Relaxed point defects in Ag2CuPTe4 (I-4)

Each is one defect in a periodic cell, named by the atoms that it adds and removes. Nearby atoms may have rearranged, and its site needn't be the most stable one. Unless it was free, the lattice is the bulk crystal's, which may come from another functional.

One P vacancy (Ag12Cu6P5Te24, charge -2, atomic moments summing to 0.7 μB), relaxed in HSE06:
47
Lattice="-9.4095 3.1365 -5.7329 -3.1365 9.4095 5.7329 3.1365 9.4095 -5.7329" pbc="T T T"
Ag -6.045 9.458 -8.712
Ag -6.233 15.565 -8.462
Te -7.77 7.528 -7.332
Te -4.573 11.236 -7.093
Te -7.91 13.851 -6.955
Cu -5.996 6.253 -5.949
Ag -2.781 9.516 -5.846
Ag -9.439 3.315 -5.638
Cu -6.285 12.394 -5.607
Ag -9.366 15.834 -5.638
Ag -3.523 15.645 -5.398
Te -4.699 7.929 -4.494
Te -7.472 4.752 -4.369
Te -7.61 10.603 -4.355
Te -7.44 17.225 -4.32
Te 1.403 7.969 -4.222
Te -1.309 11.032 -4.14
Te -5.361 14.023 -3.925
Ag -3.157 6.151 -2.968
Ag -9.325 12.42 -2.974
P -6.28 9.135 -2.872
P -6.258 3.223 -2.818
P 0.022 9.437 -2.779
Ag -3.309 12.557 -2.785
P 0.019 15.659 -2.843
Ag -3.25 18.704 -2.617
Te -7.518 14.237 -2.033
Te -4.982 16.888 -1.562
Te -1.565 1.837 -1.476
Te -11.118 10.94 -1.469
Te -1.49 7.985 -1.433
Te -4.872 10.596 -1.388
Te -1.548 14.402 -1.377
Te -4.893 4.656 -1.272
Te -7.984 8.105 -1.249
Ag 0.013 6.05 -0.153
Ag -6.385 12.647 -0.149
Cu -3.119 15.994 -0.104
Cu -3.179 3.226 -0.031
Cu -3.173 9.3 -0.008
Cu -9.567 9.691 0.087
Te -4.411 14.104 1.231
Te -1.818 11.015 1.326
Te -1.748 4.71 1.49
Te -4.529 7.689 1.458
Te -8.008 11.151 1.504
P -3.156 12.525 2.747

One P vacancy (Ag12Cu6P5Te24, charge -3, atomic moments summing to 1.4 μB), relaxed in HSE06:
47
Lattice="-9.4095 3.1365 -5.7329 -3.1365 9.4095 5.7329 3.1365 9.4095 -5.7329" pbc="T T T"
Ag -6.296 12.578 -11.398
Ag -6.143 9.343 -8.712
P -3.138 12.562 -8.57
Ag -6.316 15.655 -8.405
Te -7.872 7.592 -7.168
Te -4.561 11.139 -7.119
Te -7.927 13.836 -6.935
Cu -6.223 6.088 -5.861
Ag -2.936 9.255 -5.83
Ag -9.372 9.396 -5.723
Cu -6.138 12.511 -5.662
Cu -0.019 12.543 -5.719
Ag -9.393 15.832 -5.678
Cu -6.438 18.899 -5.668
Ag -3.254 15.597 -5.631
Te -4.952 7.868 -4.475
Te -7.574 10.872 -4.264
Te -1.336 10.869 -4.257
Te -7.641 4.691 -4.227
Te 1.357 7.875 -4.249
Te -7.48 17.091 -4.248
Te -5.028 14.175 -4.148
Ag -3.137 6.267 -3.013
Ag -3.2 12.51 -2.954
P -6.272 9.31 -2.861
P 0.009 15.672 -2.862
P 0.034 9.392 -2.8
Ag -9.313 12.64 -2.746
Ag -3.186 18.808 -2.722
Te -7.646 14.498 -1.71
Te -4.82 16.911 -1.707
Te -11.052 10.854 -1.472
Te -1.516 1.804 -1.446
Te -4.754 4.541 -1.409
Te -1.542 8.03 -1.424
Te -4.837 10.744 -1.386
Te -1.552 14.375 -1.444
Te -7.835 8.104 -1.277
Ag -6.466 12.646 -0.139
Cu -3.188 15.846 -0.104
Cu -3.158 9.436 0.013
Te -4.483 14.065 1.233
Te -4.476 7.737 1.412
Te -8.085 11.071 1.437
Te -1.791 11.08 1.423
Te -1.757 4.729 1.458
P -3.162 12.595 2.811

One P vacancy (Ag12Cu6P5Te24, charge +3, atomic moments summing to 1.5 μB), loosely relaxed in HSE06:
47
Lattice="-9.4095 3.1365 -5.7329 -3.1365 9.4095 5.7329 3.1365 9.4095 -5.7329" pbc="T T T"
Ag -6.26 9.267 -8.759
Ag -6.451 15.555 -8.534
Te -4.615 11.058 -7.287
Te -7.964 7.703 -7.176
Te -7.982 13.82 -6.98
Cu -6.198 12.401 -5.799
Cu 0.004 12.554 -5.71
Ag -3.122 9.441 -5.63
Ag -9.405 9.5 -5.624
Cu -6.738 6.561 -5.339
Te -4.781 14.02 -4.434
Te -7.509 17.165 -4.402
Te -7.747 4.58 -4.256
Te -4.932 7.923 -4.261
Te 1.382 7.953 -4.252
Te -1.287 10.884 -4.248
Te -7.604 10.98 -4.172
P -6.269 3.143 -2.881
Ag -3.097 6.14 -2.893
Ag -9.811 12.015 -2.861
P -0.038 9.332 -2.752
P -6.301 9.365 -2.778
Ag -3.277 12.28 -2.839
P -0.095 15.517 -2.767
Te -6.323 15.348 -2.547
Te -1.597 1.752 -1.49
Te -7.818 7.927 -1.466
Te -4.793 4.488 -1.375
Te -1.627 8.001 -1.392
Te -1.717 14.205 -1.437
Te -4.607 17.155 -1.3
Te -4.975 10.787 -1.194
Te -11.195 10.435 -1.083
Ag -6.515 13.062 -0.521
Cu -3.087 9.538 0.027
Ag -6.197 6.365 0.11
Cu -9.113 9.406 0.102
Ag -0.079 12.638 0.064
Cu -3.08 15.717 0.127
Te -7.948 11.344 1.22
Te -4.474 13.939 1.321
Te -1.795 4.755 1.456
Te -4.36 7.791 1.495
Te -1.672 10.984 1.573
Ag -6.397 9.441 2.672
P -3.154 12.491 2.883
Ag -3.18 9.443 5.621

One P vacancy (Ag12Cu6P5Te24, charge +2, atomic moments summing to 2.1 μB), relaxed in HSE06:
47
Lattice="-9.4095 3.1365 -5.7329 -3.1365 9.4095 5.7329 3.1365 9.4095 -5.7329" pbc="T T T"
Ag -6.129 9.222 -8.774
P -3.147 12.539 -8.566
Ag -6.418 15.584 -8.463
Te -7.839 7.64 -7.193
Te -4.569 10.998 -7.23
Te -7.989 13.821 -6.921
Ag 2.916 9.442 -5.767
Cu -6.145 12.398 -5.808
Ag -9.34 9.41 -5.693
Ag -9.406 15.955 -5.707
Ag -3.075 9.275 -5.629
Ag -3.256 15.837 -5.567
Cu -6.789 6.478 -5.27
Te -7.394 17.233 -4.466
Te -1.22 10.808 -4.333
Te -4.853 13.993 -4.318
Te -7.815 4.505 -4.209
Te -4.964 7.853 -4.239
Te 1.392 7.853 -4.176
Te -7.573 10.932 -4.245
Ag -9.758 12.161 -3.105
Ag -3.121 12.262 -2.926
P -0.061 15.62 -2.878
Ag -3.172 6.123 -2.775
P -0.005 9.313 -2.751
P -6.299 9.362 -2.794
Te -6.45 14.903 -2.263
Te -1.598 1.837 -1.459
Te -1.68 14.304 -1.538
Te -1.572 7.985 -1.375
Te -7.9 8.07 -1.397
Te -4.776 16.917 -1.404
Te -4.918 4.523 -1.258
Te -11.241 10.729 -1.321
Te -4.863 10.76 -1.305
Ag -6.363 12.887 -0.288
Cu -9.348 9.653 -0.052
Cu -3.161 3.221 0.004
Cu -3.079 9.492 0.02
Cu -3.091 15.738 0.078
Te -7.972 11.267 1.326
Te -4.434 7.817 1.425
Te -1.684 11.113 1.409
Te -4.466 14.028 1.417
Te -1.771 4.756 1.455
Ag -6.341 9.434 2.74
P -3.124 12.522 2.883

One interstitial Cu atom (Ag12Cu7P6Te24, charge +1), loosely relaxed in HSE06:
49
Lattice="-9.4095 3.1365 -5.7329 -3.1365 9.4095 5.7329 3.1365 9.4095 -5.7329" pbc="T T T"
Ag -6.16 9.557 -8.792
Te -7.9 7.614 -7.308
Te -4.627 11.244 -7.172
Te -7.909 13.928 -7.143
Cu -6.295 6.295 -5.802
Ag -9.349 9.346 -5.753
Cu -6.282 12.566 -5.752
Ag -3.133 9.452 -5.742
Cu -0.039 12.528 -5.719
Ag -9.417 15.625 -5.639
Te -4.94 7.92 -4.373
Te 1.292 7.969 -4.372
Te -7.599 4.664 -4.311
Te -7.595 10.892 -4.346
Te -1.38 10.93 -4.261
Te -4.907 14.17 -4.324
Te -7.556 17.159 -4.342
P -6.244 3.164 -2.886
Ag -9.416 6.304 -2.873
P -6.265 9.394 -2.892
Ag -9.356 12.541 -2.901
P -6.245 15.654 -2.865
Ag -3.198 6.367 -2.837
P -0.023 9.433 -2.843
Ag -3.186 12.546 -2.819
Ag -3.156 18.801 -2.813
Te -4.741 4.503 -1.417
Te -7.753 8.047 -1.429
Te -1.47 8.034 -1.393
Te -4.773 10.724 -1.401
Te -10.985 10.763 -1.42
Te -7.78 14.333 -1.434
Te -1.484 14.315 -1.393
Te -4.782 17.02 -1.376
Te -1.544 1.714 -1.31
Ag -6.237 6.283 0.014
Cu -3.151 9.349 -0.027
Cu -9.362 9.422 -0.025
Ag -12.456 12.518 0.017
Ag -6.277 12.534 -0.032
Cu -3.172 15.652 0.002
Te -1.798 4.763 1.39
Te -8.046 11.043 1.432
Te -1.86 11.001 1.431
Cu -1.718 14.141 1.417
Te -4.47 7.765 1.478
Te -4.518 14.016 1.477
P -3.084 6.275 2.875
P -3.229 12.452 2.91

One interstitial Cu atom (Ag12Cu7P6Te24, atomic moments summing to 0.6 μB), relaxed in HSE06:
49
Lattice="-9.4095 3.1365 -5.7329 -3.1365 9.4095 5.7329 3.1365 9.4095 -5.7329" pbc="T T T"
Ag -5.824 10.033 -9.092
Te -7.835 7.527 -7.513
Te -7.882 14.019 -7.16
Te -4.558 11.378 -7.116
Ag -9.14 9.295 -5.957
Cu -6.318 6.276 -5.837
Cu -6.312 18.758 -5.755
Ag -3.103 9.537 -5.682
Cu 0.049 12.464 -5.73
Cu -6.285 12.674 -5.722
Ag -9.279 21.681 -5.62
Te -4.974 7.947 -4.422
Te 1.135 7.897 -4.398
Te -7.579 10.903 -4.406
Te -7.608 4.625 -4.347
Te -7.666 17.109 -4.343
Te -1.392 11.056 -4.175
Te -4.899 14.232 -4.248
Ag -9.434 6.37 -3.004
P -6.173 3.215 -2.888
P -6.293 9.401 -2.916
Ag -9.319 12.547 -2.944
Ag -3.271 6.535 -2.759
P -0.02 9.516 -2.822
P -6.268 15.705 -2.817
Ag -3.176 18.762 -2.773
Ag -3.186 12.662 -2.649
Te -7.771 8.032 -1.457
Te -10.934 10.724 -1.541
Te -4.656 4.5 -1.393
Te -1.391 8.042 -1.361
Te -4.77 10.694 -1.44
Te -7.769 14.308 -1.426
Te -1.471 1.575 -1.268
Te -4.807 17.023 -1.288
Te -1.574 14.376 -1.121
Cu -3.234 9.216 -0.085
Ag -6.234 6.249 -0.038
Ag -6.329 12.419 -0.046
Ag -0.141 12.37 0.13
Cu -3.473 15.473 0.228
Te -1.695 4.839 1.173
Te -1.965 10.835 1.431
Te -4.52 7.718 1.491
Te -8.094 10.964 1.457
Cu -1.348 14.513 1.457
Te -4.767 13.878 1.665
P -3.066 6.195 2.804
P -3.272 12.343 2.897

One interstitial Cu atom (Ag12Cu7P6Te24, charge -1), relaxed in HSE06:
49
Lattice="-9.4095 3.1365 -5.7329 -3.1365 9.4095 5.7329 3.1365 9.4095 -5.7329" pbc="T T T"
Ag -5.876 10.022 -9.082
Te -7.807 7.416 -7.48
Te -7.875 14.161 -7.179
Te -4.587 11.366 -7.114
Ag -8.966 9.434 -6.157
Cu -6.283 6.196 -5.766
Cu -6.252 12.795 -5.756
Cu -6.354 18.728 -5.781
Ag -3.034 9.583 -5.653
Ag -9.356 21.508 -5.687
Te -7.653 4.505 -4.412
Te 1.028 7.779 -4.386
Te -4.986 7.991 -4.441
Te -7.544 10.988 -4.44
Te -7.699 17.073 -4.332
Te -4.858 14.261 -4.18
Te -1.414 11.216 -4.131
Te -1.788 4.403 -3.775
Ag -9.437 6.409 -3.155
P -6.19 3.162 -2.909
P -6.291 9.46 -2.937
P 0.024 9.637 -2.886
Ag -9.32 12.526 -2.908
P -6.273 15.717 -2.781
Ag -3.112 18.589 -2.791
Ag -3.367 6.701 -2.62
Ag -3.083 12.862 -2.445
Te -10.938 10.645 -1.654
Te -7.79 8.049 -1.534
Te -4.738 10.746 -1.474
Te -4.72 4.503 -1.402
Te -1.314 8.146 -1.399
Te -7.736 14.261 -1.397
Te -1.503 1.471 -1.245
Te -4.795 16.976 -1.208
Te -1.581 14.655 -0.932
Cu -3.219 9.238 -0.147
Cu -3.068 3.081 -0.032
Ag -6.279 6.3 -0.046
Ag -6.291 12.382 0.037
Ag -0.255 12.415 0.047
Cu -3.684 15.28 0.395
Te -1.54 4.918 0.901
Te -4.406 7.65 1.405
Te -1.957 10.799 1.448
Te -8.102 10.881 1.474
Cu -1.371 14.428 1.561
P -2.962 6.024 2.621
P -3.29 12.255 2.941

One Cu vacancy (Ag12Cu5P6Te24, charge -1), relaxed in r2SCAN+rVV10:
47
Lattice="-9.4095 3.1365 -5.7329 -3.1365 9.4095 5.7329 3.1365 9.4095 -5.7329" pbc="T T T"
Ag -6.203 9.583 -8.393
Ag -6.369 15.586 -8.418
Te -7.922 7.671 -7.107
Te -4.706 11.479 -6.944
Te -7.815 13.701 -6.917
Cu -6.326 6.262 -5.763
Ag -3.262 9.469 -5.818
Ag -9.305 15.721 -5.841
Cu -6.29 18.767 -5.787
Cu 0.011 12.517 -5.728
Ag -9.35 21.923 -5.7
Ag -9.387 9.506 -5.597
Ag -3.149 15.499 -5.567
Te -7.376 10.948 -4.48
Te -5.259 14.141 -4.534
Te -1.378 10.896 -4.355
Te -7.622 4.673 -4.262
Te -4.918 7.834 -4.339
Te 1.367 7.877 -4.29
Te -7.717 17.324 -4.247
Ag -3.263 12.67 -3.061
Ag -9.285 12.471 -3.028
Ag -3.09 6.274 -2.897
P -6.291 9.358 -2.895
P -6.318 15.726 -2.9
P -6.231 3.123 -2.841
P 0.009 9.436 -2.835
Te -10.956 10.793 -1.456
Te -4.727 10.785 -1.478
Te -1.571 14.31 -1.471
Te -1.503 1.739 -1.404
Te -4.673 4.519 -1.406
Te -1.541 8.043 -1.41
Te -7.834 14.319 -1.436
Te -4.772 17.094 -1.379
Te -7.747 7.966 -1.348
Cu -3.176 9.425 -0.027
Ag -6.257 12.538 -0.039
Cu -3.141 15.719 -0.036
Te -1.747 11.031 1.339
Te -1.726 4.697 1.427
Te -4.495 7.762 1.376
Te -8.06 11.002 1.361
Te -4.463 14.045 1.37
P -3.11 6.256 2.841
P -3.107 12.515 2.845
Ag -6.276 9.414 2.859

One Cu vacancy (Ag12Cu5P6Te24, charge -1), relaxed in HSE06:
47
Lattice="-9.4095 3.1365 -5.7329 -3.1365 9.4095 5.7329 3.1365 9.4095 -5.7329" pbc="T T T"
P -3.108 12.538 -8.569
Ag -6.203 9.597 -8.395
Ag -6.368 15.572 -8.409
Te -7.948 7.658 -7.119
Te -4.702 11.522 -6.949
Te -7.839 13.655 -6.933
Cu -6.313 6.261 -5.758
Ag -3.277 9.48 -5.833
Ag -9.296 15.708 -5.84
Cu -6.282 18.766 -5.768
Cu 0.022 12.526 -5.729
Ag -9.356 21.924 -5.7
Ag -9.382 9.522 -5.603
Ag -3.161 15.482 -5.577
Te -7.338 10.947 -4.477
Te -5.298 14.151 -4.536
Te -4.931 7.864 -4.325
Te 1.345 7.913 -4.269
Te -1.361 10.875 -4.341
Te -7.607 4.643 -4.249
Te -7.702 17.292 -4.222
Ag -3.281 12.673 -3.076
Ag -9.276 12.458 -3.032
Ag -3.09 6.265 -2.906
P -6.289 9.363 -2.892
P -6.315 15.722 -2.9
P -0.001 9.438 -2.834
Te -10.993 10.767 -1.47
Te -4.76 10.764 -1.492
Te -7.803 14.341 -1.456
Te -1.532 14.316 -1.486
Te -1.473 1.757 -1.428
Te -4.704 4.5 -1.432
Te -7.717 7.99 -1.364
Te -1.52 8.054 -1.431
Te -4.81 17.066 -1.4
Cu -3.157 9.433 -0.02
Ag -6.267 12.536 -0.044
Cu -3.125 15.716 -0.027
Te -1.737 4.736 1.449
Te -4.477 7.726 1.383
Te -8.083 11.036 1.391
Te -1.752 11.061 1.371
Te -4.445 14.012 1.387
P -3.115 6.257 2.843
Ag -6.278 9.405 2.853
P -3.103 12.524 2.855

One Cu vacancy (Ag12Cu5P6Te24, atomic moments summing to 0.7 μB), relaxed in HSE06:
47
Lattice="-9.4095 3.1365 -5.7329 -3.1365 9.4095 5.7329 3.1365 9.4095 -5.7329" pbc="T T T"
P -3.103 12.525 -8.557
Ag -6.215 9.586 -8.428
Ag -6.362 15.564 -8.424
Te -7.936 7.653 -7.136
Te -4.705 11.48 -6.949
Te -7.791 13.658 -6.896
Cu -6.308 6.254 -5.754
Ag -3.237 9.46 -5.799
Ag -9.296 15.709 -5.831
Cu -6.277 18.778 -5.769
Ag -9.359 21.924 -5.712
Ag -9.373 9.507 -5.612
Ag -3.161 15.48 -5.596
Te -5.297 14.15 -4.55
Te -7.324 10.938 -4.506
Te -7.606 4.641 -4.252
Te -4.934 7.868 -4.329
Te 1.351 7.906 -4.287
Te -1.327 10.866 -4.337
Te -7.691 17.298 -4.238
Ag -9.283 12.443 -3.063
Ag -3.266 12.664 -3.092
Ag -3.101 6.275 -2.916
P -6.289 9.369 -2.882
P -6.307 15.723 -2.915
P 0.033 9.423 -2.807
Te -10.986 10.776 -1.481
Te -4.744 10.779 -1.498
Te -7.814 14.34 -1.493
Te -1.526 14.308 -1.498
Te -1.483 1.756 -1.449
Te -4.685 4.495 -1.432
Te -7.722 7.988 -1.371
Te -1.521 8.05 -1.433
Te -4.798 17.064 -1.419
Ag -6.277 12.55 -0.06
Cu -3.099 3.112 0.012
Cu -3.162 9.432 -0.028
Cu -3.128 15.701 -0.032
Te -1.729 4.74 1.444
Te -4.469 7.716 1.363
Te -8.073 11.038 1.381
Te -1.756 11.064 1.351
Te -4.457 14.021 1.385
P -3.113 6.259 2.84
Ag -6.268 9.393 2.822
P -3.106 12.523 2.841

Cu in place of one Ag atom (Ag11Cu7P6Te24), relaxed in HSE06:
48
Lattice="-9.4095 3.1365 -5.7329 -3.1365 9.4095 5.7329 3.1365 9.4095 -5.7329" pbc="T T T"
Ag -6.295 9.464 -8.661
P -3.156 12.525 -8.624
Te -7.877 7.649 -7.183
Te -4.635 11.178 -7.151
Te -7.882 13.907 -7.167
Cu -0.011 12.504 -5.77
Cu -6.347 6.228 -5.747
Ag -9.395 9.393 -5.717
Ag -3.143 9.368 -5.712
Cu -6.287 12.524 -5.75
Ag -9.378 15.683 -5.72
Te -7.695 4.515 -4.415
Te 1.401 8 -4.439
Te -4.992 7.881 -4.335
Te -7.634 10.916 -4.287
Te -1.36 10.901 -4.307
Te -4.949 14.183 -4.339
Te -7.59 17.191 -4.309
Ag -9.389 6.264 -2.933
Ag -3.153 6.289 -2.879
P -6.294 9.397 -2.869
P 0.031 9.42 -2.901
Ag -3.166 12.559 -2.87
P -6.269 15.674 -2.867
P -0.011 15.702 -2.857
Ag -9.449 12.539 -2.818
Te -1.465 8.048 -1.457
Te -4.783 4.481 -1.434
Te -7.817 8.058 -1.433
Te -4.779 10.743 -1.413
Te -7.779 14.335 -1.41
Te -1.498 14.319 -1.429
Te -4.754 17.017 -1.407
Te -1.395 1.734 -1.301
Te -11.134 10.836 -1.316
Ag -6.266 6.289 -0.006
Cu -3.125 9.386 -0.041
Cu -9.428 9.462 -0.026
Ag -6.253 12.557 0.018
Cu -3.108 15.683 0
Cu -0.002 18.805 -0.007
Te -1.833 4.783 1.402
Te -4.483 7.791 1.429
Te -8.044 11.034 1.439
Te -1.792 11.034 1.398
Te -4.447 14.033 1.449
Ag -6.232 9.453 2.937
P -3.108 12.52 2.883

Ag in place of one Cu atom (Ag13Cu5P6Te24, charge +2), loosely relaxed in r2SCAN+rVV10:
48
Lattice="-9.4095 3.1365 -5.7329 -3.1365 9.4095 5.7329 3.1365 9.4095 -5.7329" pbc="T T T"
P -5.674 12.807 -9.697
Te -4.272 11.145 -8.251
Ag -6.388 9.389 -8.217
Ag -6.5 16.228 -7.687
Te -8.009 7.524 -7.022
Te -7.547 13.817 -6.713
Ag -5.86 11.466 -6.12
Ag -3.564 9.69 -5.837
Cu -6.58 18.317 -5.804
Cu -6.351 6.325 -5.593
Ag -3.139 15.391 -5.141
Te -1.743 11.492 -4.868
Te -7.692 10.809 -4.267
Te -4.803 7.84 -4.23
Te -5.382 14.279 -4.143
Te -7.881 17.159 -4
Te -7.532 5.466 -3.554
Te 0.813 7.768 -3.422
P 1.673 10.182 -3.411
Ag -3.059 13.16 -3.075
Ag -3.072 18.489 -2.983
P -6.059 9.488 -2.909
Ag -9.225 12.692 -2.803
P -6.369 15.796 -2.475
Ag -2.87 5.41 -2.077
Te -4.329 10.887 -1.767
Te -1.63 1.734 -1.675
Te -1.502 7.86 -1.624
Te -10.812 10.631 -1.543
Te -5.356 4.122 -1.306
Te -1.576 14.606 -1.259
Te -4.81 17.341 -1.148
Te -7.37 8.204 -0.961
Te -7.802 14.277 -1.008
Cu -3.021 3.339 -0.307
Ag 0.105 12.692 -0.291
Cu -2.982 9.476 -0.154
Ag -6.042 12.289 -0.218
Ag -0.226 6.172 0.109
Cu -3.22 15.918 0.258
Te -7.741 10.367 0.805
Te -4.274 7.736 1.204
Te -1.558 11.007 1.298
Te -4.472 13.964 1.353
Te -1.779 4.523 1.599
P -3.041 12.449 2.725
P -3.08 6.263 2.81
Ag -2.957 9.464 5.127

Ag in place of one Cu atom (Ag13Cu5P6Te24), relaxed in HSE06:
48
Lattice="-9.4095 3.1365 -5.7329 -3.1365 9.4095 5.7329 3.1365 9.4095 -5.7329" pbc="T T T"
Ag -6.27 12.553 -11.453
Ag -6.324 9.361 -8.695
Te -4.598 11.103 -7.298
Te -7.988 14.004 -7.276
Te -7.901 7.627 -7.155
Cu -6.284 6.273 -5.754
Ag -6.313 12.534 -5.758
Cu -0.031 12.531 -5.761
Ag -3.164 9.397 -5.719
Te -7.59 4.617 -4.329
Te -4.957 7.902 -4.321
Te 1.303 7.935 -4.346
Te -1.392 10.912 -4.344
Te -7.576 17.145 -4.336
Te -7.715 10.836 -4.182
Te -4.843 14.21 -4.211
P -6.239 3.108 -2.914
Ag -9.368 6.326 -2.931
Ag -3.147 6.29 -2.861
P -0.046 9.426 -2.905
P 0.005 15.682 -2.855
P -6.285 9.37 -2.835
Ag -3.082 12.524 -2.796
Ag -9.458 12.607 -2.794
P -6.236 15.697 -2.845
Te -1.502 1.792 -1.411
Te -4.777 4.477 -1.426
Te -7.766 8.017 -1.378
Te -1.497 8.06 -1.416
Te -4.77 10.738 -1.405
Te -11.045 10.753 -1.386
Te -7.755 14.356 -1.409
Te -1.493 14.358 -1.386
Te -4.761 17.068 -1.392
Ag -0.013 6.244 -0.003
Ag -6.224 6.274 0.032
Cu -9.404 9.402 -0.014
Cu -3.139 9.397 -0.015
Ag -0.025 12.549 0.043
Ag -6.239 12.566 -0.016
Cu -3.16 15.687 -0.009
Te -1.84 4.768 1.397
Te -8.031 11.044 1.361
Te -1.819 11.039 1.42
Te -4.476 14.053 1.432
Te -4.462 7.786 1.451
Ag -6.276 9.431 2.866
P -3.142 12.547 2.868

Ag in place of one Cu atom (Ag13Cu5P6Te24, charge +2), relaxed in HSE06:
48
Lattice="-9.4095 3.1365 -5.7329 -3.1365 9.4095 5.7329 3.1365 9.4095 -5.7329" pbc="T T T"
P -5.697 12.761 -9.68
Ag -6.43 9.363 -8.222
Te -4.298 11.154 -8.247
Ag -6.378 16.206 -7.77
Te -8.082 7.517 -7.035
Te -2.314 13.421 -7.033
Te -7.492 13.852 -6.697
Ag -5.849 11.503 -6.092
Cu -6.613 18.326 -5.786
Ag -3.607 9.582 -5.749
Cu -6.385 6.296 -5.64
Ag -3.125 15.381 -5.202
Te -1.828 11.515 -4.93
Te -7.653 10.799 -4.249
Te -4.903 7.78 -4.13
Te -5.385 14.349 -4.141
Te -7.859 17.158 -3.936
Te -7.51 5.381 -3.565
Te 0.789 7.793 -3.362
P 1.681 10.17 -3.356
Ag -3.072 13.147 -3.066
Ag -3.047 18.492 -3.033
P -6.076 9.501 -2.868
Ag -9.181 12.734 -2.797
P -6.339 15.824 -2.465
Ag -2.96 5.447 -2.152
Te -4.342 10.862 -1.773
Te -1.6 1.738 -1.696
Te -1.445 7.871 -1.656
Te -10.804 10.62 -1.59
Te -1.531 14.616 -1.309
Te -4.829 17.356 -1.186
Te -7.324 8.269 -0.972
Te -7.727 14.328 -1.02
Cu -3.006 3.332 -0.301
Ag 0.107 12.697 -0.281
Ag -5.989 12.31 -0.197
Cu -2.986 9.505 -0.115
Ag -0.246 6.203 0.141
Cu -3.205 15.939 0.226
Te -7.741 10.368 0.762
Te -4.252 7.682 1.184
Te -1.564 11.05 1.334
Te -4.448 13.97 1.384
Te -1.794 4.54 1.611
P -3.053 12.458 2.735
P -3.067 6.264 2.805
Ag -2.962 9.434 5.109

Ag in place of one Te atom (Ag13Cu6P6Te23, charge -1), loosely relaxed in r2SCAN+rVV10:
48
Lattice="-9.4095 3.1365 -5.7329 -3.1365 9.4095 5.7329 3.1365 9.4095 -5.7329" pbc="T T T"
Ag -6.623 9.676 -8.084
Te -7.767 14.083 -7.45
Te -4.39 11.18 -7.025
Te -8.202 7.615 -6.803
Te -5.196 16.581 -6.474
Cu -6.542 12.151 -6.449
Ag -8.613 10.318 -6.035
Ag -9.283 21.731 -5.807
Ag -9.189 15.589 -5.665
Cu -6.416 6.374 -5.573
Ag -3.004 9.186 -5.641
Cu -6.555 18.471 -5.424
Ag -6.131 14.441 -4.995
Te -1.246 11.003 -4.558
Te 1.306 7.847 -4.361
Te -7.68 4.581 -4.286
Te -5.111 8.125 -4.312
Te -7.259 11.629 -4.087
Te -8.111 17.318 -3.788
Ag -9.379 6.623 -3.207
P -6.19 3.074 -2.988
Ag -3.258 6.48 -2.988
P -0.064 9.463 -2.991
Ag -3.273 18.8 -2.941
P -6.518 15.619 -2.806
P -6.359 9.651 -2.729
Ag -2.657 12.342 -2.664
Ag -9.491 12.691 -2.659
Te -4.47 4.347 -1.589
Te -1.462 1.57 -1.488
Te -1.539 8.093 -1.474
Te -4.752 16.901 -1.487
Te -10.826 10.577 -1.436
Te -4.604 10.907 -1.42
Te -1.382 14.326 -1.383
Te -7.886 14.401 -1.087
Ag -5.914 6.148 -0.318
Cu -2.758 3.176 -0.023
Cu -3.167 9.387 -0.001
Ag -6.272 12.472 0.03
Cu -3.159 15.561 -0.034
Te -1.535 5.126 1.038
Te -8.152 10.85 1.199
Te -4.549 7.771 1.386
Te -1.742 10.999 1.387
Te -4.509 14.026 1.445
P -3.065 6.271 2.757
P -3.139 12.482 2.865

Ag in place of one Te atom (Ag13Cu6P6Te23, charge -2, atomic moments summing to 0.7 μB), relaxed in r2SCAN+rVV10:
48
Lattice="-9.4095 3.1365 -5.7329 -3.1365 9.4095 5.7329 3.1365 9.4095 -5.7329" pbc="T T T"
Ag -6.515 9.662 -8.512
Te -4.373 10.93 -7.212
Te -7.962 7.669 -7.097
Te -7.405 14.094 -6.867
Cu -6.152 12.12 -6.085
Cu -6.431 6.248 -5.723
Ag -9.414 9.574 -5.699
Ag -9.322 15.622 -5.661
Ag -9.281 21.806 -5.708
Cu -6.273 18.541 -5.646
Ag -2.993 9.137 -5.531
Ag -3.096 15.149 -5.264
Ag -5.563 14.193 -4.64
Te 1.224 7.891 -4.467
Te -5.097 7.944 -4.354
Te -1.39 10.972 -4.363
Te -7.601 11.104 -4.332
Te -7.689 4.663 -4.211
Te -7.807 17.301 -4.075
Ag -3.266 13.031 -3.341
P -6.183 3.141 -2.91
Ag -3.241 6.374 -2.94
P 0.031 9.492 -2.886
P -6.348 15.65 -2.852
P -6.307 9.523 -2.775
Ag -9.413 12.655 -2.817
Ag -9.269 6.557 -2.717
Te -4.544 11.011 -1.73
Te -1.564 8.077 -1.524
Te -1.472 14.214 -1.524
Te -4.689 16.99 -1.475
Te -1.457 1.682 -1.378
Te -4.654 4.508 -1.418
Te -10.831 10.671 -1.384
Te -7.818 14.357 -1.256
Te -7.548 7.825 -0.976
Cu -3.203 9.49 -0.162
Ag -6.186 12.422 -0.088
Cu -3.136 15.514 -0.13
Cu -3.059 3.095 -0.039
Te -4.512 7.793 1.286
Te -8.061 10.973 1.278
Te -1.705 4.751 1.393
Te -1.807 11 1.36
Te -4.542 14.053 1.401
P -3.076 6.321 2.828
Ag -6.239 9.442 2.802
P -3.165 12.538 2.847
